Relaxed structures from a DFT study of cyclo[CH2CH2CH2CH2CHCH] adsorbed on Ir(211)

They can include metastable forms and reference structures, such as a clean host or a free molecule. Learned potentials proposed many of the starting structures, and made any amorphous part.

A slab (C6H10Ir72), relaxed in rev-vdW-DF2 with the first 36 atoms held:
88
Lattice="10.5678 0 0 -2.1136 10.3543 0 0 0 27.5" pbc="T T F"
Ir 9.511 0.863 6
Ir 7.397 2.589 6
Ir 5.284 4.314 6
Ir 3.17 6.04 6
Ir 1.057 7.766 6
Ir -1.057 9.492 6
Ir 3.523 0 6.788
Ir 1.409 1.726 6.788
Ir -0.705 3.451 6.788
Ir 7.75 5.177 6.788
Ir 5.636 6.903 6.788
Ir 3.523 8.629 6.788
Ir 5.988 0.863 7.575
Ir 3.875 2.589 7.575
Ir 1.761 4.314 7.575
Ir -0.352 6.04 7.575
Ir 8.102 7.766 7.575
Ir 5.988 9.492 7.575
Ir 0 0 8.363
Ir 8.454 1.726 8.363
Ir 6.341 3.451 8.363
Ir 4.227 5.177 8.363
Ir 2.114 6.903 8.363
Ir 0 8.629 8.363
Ir 2.466 0.863 9.151
Ir 0.352 2.589 9.151
Ir 8.806 4.314 9.151
Ir 6.693 6.04 9.151
Ir 4.579 7.766 9.151
Ir 2.466 9.492 9.151
Ir 7.045 0 9.938
Ir 4.932 1.726 9.938
Ir 2.818 3.451 9.938
Ir 0.705 5.177 9.938
Ir -1.409 6.903 9.938
Ir 7.045 8.629 9.938
Ir 9.496 0.844 10.718
Ir 7.38 2.568 10.718
Ir 5.273 4.291 10.717
Ir 3.156 6.024 10.715
Ir 1.037 7.746 10.714
Ir -1.072 9.471 10.72
Ir 1.392 1.701 11.459
Ir 9.845 3.427 11.456
Ir 7.736 5.151 11.454
Ir 5.618 6.876 11.456
Ir 3.502 8.605 11.454
Ir 1.389 10.334 11.456
Ir 5.983 0.879 12.263
Ir 3.857 2.615 12.291
Ir 1.764 4.317 12.254
Ir -0.322 6.026 12.296
Ir 8.117 7.766 12.261
Ir 5.999 9.499 12.254
Ir 4.229 5.183 13.118
Ir 2.125 6.91 13.122
Ir 0.004 8.627 13.146
Ir 0.001 -0.001 13.154
Ir 8.456 1.726 13.151
Ir 6.338 3.455 13.151
Ir 2.457 0.829 13.772
Ir 0.333 2.563 13.767
Ir 8.779 4.293 13.774
Ir 6.681 6.031 13.778
Ir 4.578 7.761 13.774
Ir 2.46 9.471 13.777
Ir 4.886 1.632 14.501
Ir 0.633 5.149 14.542
Ir 9.088 6.826 14.503
Ir 6.992 8.555 14.504
Ir 4.875 10.285 14.5
Ir 2.793 3.395 14.578
H 3.504 6.188 15.895
C 2.09 4.606 16.288
H 0.936 4.789 16.397
H 5.127 4.141 16.596
C 2.41 3.24 16.67
H 1.564 2.552 16.791
C 2.939 5.782 16.754
H 2.268 6.599 17.069
H 4.052 1.994 17.284
C 3.592 2.958 17.573
C 4.621 4.088 17.578
C 3.921 5.414 17.872
H 4.653 6.23 17.982
H 5.399 3.879 18.328
H 3.205 2.815 18.602
H 3.384 5.332 18.835

A slab (C6H10Ir72), relaxed in rev-vdW-DF2 with the first 36 atoms held:
88
Lattice="10.5678 0 0 -2.1136 10.3543 0 0 0 27.5" pbc="T T F"
Ir 9.511 0.863 6
Ir 7.397 2.589 6
Ir 5.284 4.314 6
Ir 3.17 6.04 6
Ir 1.057 7.766 6
Ir -1.057 9.492 6
Ir 3.523 0 6.788
Ir 1.409 1.726 6.788
Ir -0.705 3.451 6.788
Ir 7.75 5.177 6.788
Ir 5.636 6.903 6.788
Ir 3.523 8.629 6.788
Ir 5.988 0.863 7.575
Ir 3.875 2.589 7.575
Ir 1.761 4.314 7.575
Ir -0.352 6.04 7.575
Ir 8.102 7.766 7.575
Ir 5.988 9.492 7.575
Ir 0 0 8.363
Ir 8.454 1.726 8.363
Ir 6.341 3.451 8.363
Ir 4.227 5.177 8.363
Ir 2.114 6.903 8.363
Ir 0 8.629 8.363
Ir 2.466 0.863 9.151
Ir 0.352 2.589 9.151
Ir 8.806 4.314 9.151
Ir 6.693 6.04 9.151
Ir 4.579 7.766 9.151
Ir 2.466 9.492 9.151
Ir 7.045 0 9.938
Ir 4.932 1.726 9.938
Ir 2.818 3.451 9.938
Ir 0.705 5.177 9.938
Ir -1.409 6.903 9.938
Ir 7.045 8.629 9.938
Ir 9.493 0.843 10.715
Ir 7.384 2.571 10.718
Ir 5.27 4.297 10.719
Ir 3.156 6.022 10.714
Ir 1.042 7.744 10.72
Ir -1.075 9.471 10.723
Ir 1.388 1.701 11.453
Ir 9.843 3.429 11.455
Ir 7.731 5.153 11.459
Ir 5.619 6.878 11.457
Ir 3.504 8.603 11.451
Ir 1.39 10.33 11.451
Ir 5.995 0.87 12.253
Ir 3.884 2.592 12.251
Ir 1.761 4.325 12.252
Ir -0.366 6.059 12.283
Ir 8.119 7.755 12.299
Ir 6.006 9.487 12.267
Ir 0.006 0.004 13.142
Ir 8.456 1.722 13.146
Ir 4.222 5.175 13.144
Ir 2.111 6.907 13.15
Ir 0.004 8.634 13.124
Ir 6.34 3.45 13.152
Ir 2.461 0.85 13.773
Ir 0.341 2.564 13.774
Ir 8.799 4.286 13.775
Ir 6.668 6.019 13.774
Ir 4.549 7.749 13.772
Ir 2.451 9.481 13.773
Ir 4.871 1.65 14.503
Ir 2.759 3.375 14.496
Ir 0.678 5.072 14.486
Ir 6.952 8.585 14.506
Ir 4.856 10.287 14.495
Ir 9.132 6.853 14.588
H -1.311 9.584 16.072
H 0.358 7.319 16.507
C -0.715 7.54 16.525
H 6.811 8.459 16.462
C 8.959 6.446 16.733
H 9.396 5.454 16.883
H 6.843 6.016 16.908
C -1.071 8.958 16.951
C 7.615 6.632 17.398
H -0.178 9.421 17.402
C 7.186 8.089 17.483
C 8.32 8.997 17.932
H 6.284 8.2 18.105
H 7.967 10.032 18.051
H 7.705 6.244 18.432
H 8.656 8.652 18.927

A slab (C6H10Ir72), relaxed in rev-vdW-DF2 with the first 36 atoms held:
88
Lattice="10.5678 0 0 -2.1136 10.3543 0 0 0 27.5" pbc="T T F"
Ir 9.511 0.863 6
Ir 7.397 2.589 6
Ir 5.284 4.314 6
Ir 3.17 6.04 6
Ir 1.057 7.766 6
Ir -1.057 9.492 6
Ir 3.523 0 6.788
Ir 1.409 1.726 6.788
Ir -0.705 3.451 6.788
Ir 7.75 5.177 6.788
Ir 5.636 6.903 6.788
Ir 3.523 8.629 6.788
Ir 5.988 0.863 7.575
Ir 3.875 2.589 7.575
Ir 1.761 4.314 7.575
Ir -0.352 6.04 7.575
Ir 8.102 7.766 7.575
Ir 5.988 9.492 7.575
Ir 0 0 8.363
Ir 8.454 1.726 8.363
Ir 6.341 3.451 8.363
Ir 4.227 5.177 8.363
Ir 2.114 6.903 8.363
Ir 0 8.629 8.363
Ir 2.466 0.863 9.151
Ir 0.352 2.589 9.151
Ir 8.806 4.314 9.151
Ir 6.693 6.04 9.151
Ir 4.579 7.766 9.151
Ir 2.466 9.492 9.151
Ir 7.045 0 9.938
Ir 4.932 1.726 9.938
Ir 2.818 3.451 9.938
Ir 0.705 5.177 9.938
Ir -1.409 6.903 9.938
Ir 7.045 8.629 9.938
Ir 9.493 0.844 10.713
Ir 7.382 2.569 10.719
Ir 5.268 4.295 10.718
Ir 3.154 6.018 10.717
Ir 1.045 7.742 10.72
Ir -1.072 9.476 10.714
Ir 1.389 1.704 11.452
Ir 9.843 3.43 11.456
Ir 7.733 5.152 11.457
Ir 5.617 6.878 11.454
Ir 3.507 8.602 11.453
Ir 1.391 10.329 11.454
Ir 5.999 0.866 12.257
Ir 3.882 2.598 12.255
Ir 1.749 4.336 12.276
Ir -0.367 6.065 12.29
Ir 8.108 7.767 12.254
Ir 6.015 9.478 12.288
Ir 0.015 0.006 13.133
Ir 8.456 1.718 13.146
Ir 2.115 6.911 13.148
Ir 0.005 8.636 13.117
Ir 6.341 3.451 13.152
Ir 4.228 5.178 13.152
Ir 2.462 0.855 13.773
Ir 0.345 2.565 13.776
Ir 8.794 4.272 13.767
Ir 6.669 6.018 13.766
Ir 4.558 7.747 13.776
Ir 2.458 9.484 13.776
Ir 4.876 1.653 14.504
Ir 2.768 3.374 14.503
Ir 0.666 5.089 14.512
Ir 6.978 8.595 14.521
Ir 4.864 10.279 14.503
Ir 9.11 6.844 14.56
H 0.915 8.154 16.142
H -0.925 9.807 16.148
C 8.643 7.906 16.399
H 7.553 8.207 16.515
H 0.291 5.537 16.564
C 8.884 6.5 16.649
H 8.012 5.858 16.805
C -0.957 8.971 16.867
C 0.445 8.409 17.111
C -0.403 6.038 17.325
H 1.077 9.186 17.57
H -1.353 9.388 17.814
H -0.629 5.223 18.031
C 0.386 7.165 17.994
H 1.397 6.811 18.244
H -0.11 7.42 18.949

A slab (C6H10Ir72), relaxed in rev-vdW-DF2 with the first 36 atoms held:
88
Lattice="10.5678 0 0 -2.1136 10.3543 0 0 0 27.5" pbc="T T F"
Ir 9.511 0.863 6
Ir 7.397 2.589 6
Ir 5.284 4.314 6
Ir 3.17 6.04 6
Ir 1.057 7.766 6
Ir -1.057 9.492 6
Ir 3.523 0 6.788
Ir 1.409 1.726 6.788
Ir -0.705 3.451 6.788
Ir 7.75 5.177 6.788
Ir 5.636 6.903 6.788
Ir 3.523 8.629 6.788
Ir 5.988 0.863 7.575
Ir 3.875 2.589 7.575
Ir 1.761 4.314 7.575
Ir -0.352 6.04 7.575
Ir 8.102 7.766 7.575
Ir 5.988 9.492 7.575
Ir 0 0 8.363
Ir 8.454 1.726 8.363
Ir 6.341 3.451 8.363
Ir 4.227 5.177 8.363
Ir 2.114 6.903 8.363
Ir 0 8.629 8.363
Ir 2.466 0.863 9.151
Ir 0.352 2.589 9.151
Ir 8.806 4.314 9.151
Ir 6.693 6.04 9.151
Ir 4.579 7.766 9.151
Ir 2.466 9.492 9.151
Ir 7.045 0 9.938
Ir 4.932 1.726 9.938
Ir 2.818 3.451 9.938
Ir 0.705 5.177 9.938
Ir -1.409 6.903 9.938
Ir 7.045 8.629 9.938
Ir 9.496 0.844 10.713
Ir 7.383 2.57 10.719
Ir 5.269 4.296 10.718
Ir 3.155 6.018 10.716
Ir 1.044 7.743 10.721
Ir -1.074 9.475 10.716
Ir 1.39 1.704 11.451
Ir 9.843 3.43 11.458
Ir 7.733 5.152 11.458
Ir 5.619 6.877 11.454
Ir 3.506 8.603 11.452
Ir 1.389 10.328 11.454
Ir 5.994 0.871 12.252
Ir 3.879 2.599 12.256
Ir 1.747 4.339 12.281
Ir -0.365 6.063 12.291
Ir 8.118 7.761 12.264
Ir 6.006 9.486 12.265
Ir 0.012 0.001 13.141
Ir 8.455 1.717 13.146
Ir 2.118 6.914 13.139
Ir 0.003 8.633 13.124
Ir 6.34 3.451 13.153
Ir 4.232 5.18 13.151
Ir 2.461 0.85 13.774
Ir 0.344 2.558 13.773
Ir 8.79 4.273 13.768
Ir 6.679 6.024 13.773
Ir 4.562 7.751 13.775
Ir 2.461 9.486 13.775
Ir 4.874 1.653 14.504
Ir 2.769 3.367 14.501
Ir 0.677 5.088 14.51
Ir 6.97 8.582 14.494
Ir 4.87 10.279 14.498
Ir 9.109 6.849 14.593
H 1.235 7.861 16.032
H -0.504 9.601 16.256
H 0.5 5.216 16.421
C 8.962 7.769 16.568
C 9.138 6.348 16.69
H 7.936 8.143 16.746
H 8.248 5.739 16.878
C 0.86 8.092 17.047
C -0.518 8.745 16.953
C -0.134 5.775 17.222
H 1.578 8.799 17.492
H -0.35 4.935 17.903
C 0.794 6.805 17.865
H -0.793 9.162 17.944
H 1.795 6.37 18.001
H 0.402 7.032 18.874

A slab (C6H10Ir72), relaxed in rev-vdW-DF2 with the first 36 atoms held:
88
Lattice="10.5678 0 0 -2.1136 10.3543 0 0 0 27.5" pbc="T T F"
Ir 9.511 0.863 6
Ir 7.397 2.589 6
Ir 5.284 4.314 6
Ir 3.17 6.04 6
Ir 1.057 7.766 6
Ir -1.057 9.492 6
Ir 3.523 0 6.788
Ir 1.409 1.726 6.788
Ir -0.705 3.451 6.788
Ir 7.75 5.177 6.788
Ir 5.636 6.903 6.788
Ir 3.523 8.629 6.788
Ir 5.988 0.863 7.575
Ir 3.875 2.589 7.575
Ir 1.761 4.314 7.575
Ir -0.352 6.04 7.575
Ir 8.102 7.766 7.575
Ir 5.988 9.492 7.575
Ir 0 0 8.363
Ir 8.454 1.726 8.363
Ir 6.341 3.451 8.363
Ir 4.227 5.177 8.363
Ir 2.114 6.903 8.363
Ir 0 8.629 8.363
Ir 2.466 0.863 9.151
Ir 0.352 2.589 9.151
Ir 8.806 4.314 9.151
Ir 6.693 6.04 9.151
Ir 4.579 7.766 9.151
Ir 2.466 9.492 9.151
Ir 7.045 0 9.938
Ir 4.932 1.726 9.938
Ir 2.818 3.451 9.938
Ir 0.705 5.177 9.938
Ir -1.409 6.903 9.938
Ir 7.045 8.629 9.938
Ir 9.496 0.844 10.719
Ir 7.381 2.569 10.72
Ir 5.269 4.292 10.718
Ir 3.159 6.022 10.719
Ir 1.038 7.748 10.718
Ir -1.072 9.471 10.716
Ir 1.389 1.701 11.454
Ir 9.844 3.426 11.457
Ir 7.732 5.153 11.454
Ir 5.619 6.878 11.457
Ir 3.501 8.604 11.457
Ir 1.388 10.333 11.453
Ir 5.988 0.878 12.26
Ir 3.856 2.613 12.288
Ir 1.767 4.325 12.257
Ir -0.328 6.026 12.282
Ir 8.116 7.764 12.257
Ir 5.991 9.501 12.254
Ir 6.347 3.456 13.149
Ir 4.236 5.188 13.137
Ir 2.115 6.905 13.124
Ir 0.004 8.634 13.149
Ir 8.453 10.346 13.149
Ir 8.452 1.725 13.154
Ir 2.451 0.832 13.771
Ir 0.326 2.548 13.764
Ir 8.793 4.3 13.776
Ir 6.684 6.03 13.779
Ir 4.574 7.763 13.778
Ir 2.46 9.479 13.777
Ir 4.87 1.645 14.501
Ir 2.801 3.366 14.539
Ir 9.091 6.842 14.498
Ir 6.99 8.557 14.499
Ir 4.869 10.287 14.504
Ir 0.648 5.141 14.572
H 2.78 4.057 16.306
C 1.628 4.299 16.345
H 2.282 6.374 16.259
C 1.418 5.731 16.47
H 0.063 2.819 16.566
H -0.051 7.177 17.085
C 0.838 3.301 17.19
H 9.28 5.022 17.196
H 1.511 2.489 17.507
C 0.453 6.283 17.496
C -0.556 5.248 17.993
C 0.171 3.966 18.4
H 1.057 6.641 18.354
H -1.124 5.662 18.84
H -0.522 3.249 18.865
H 0.937 4.208 19.16
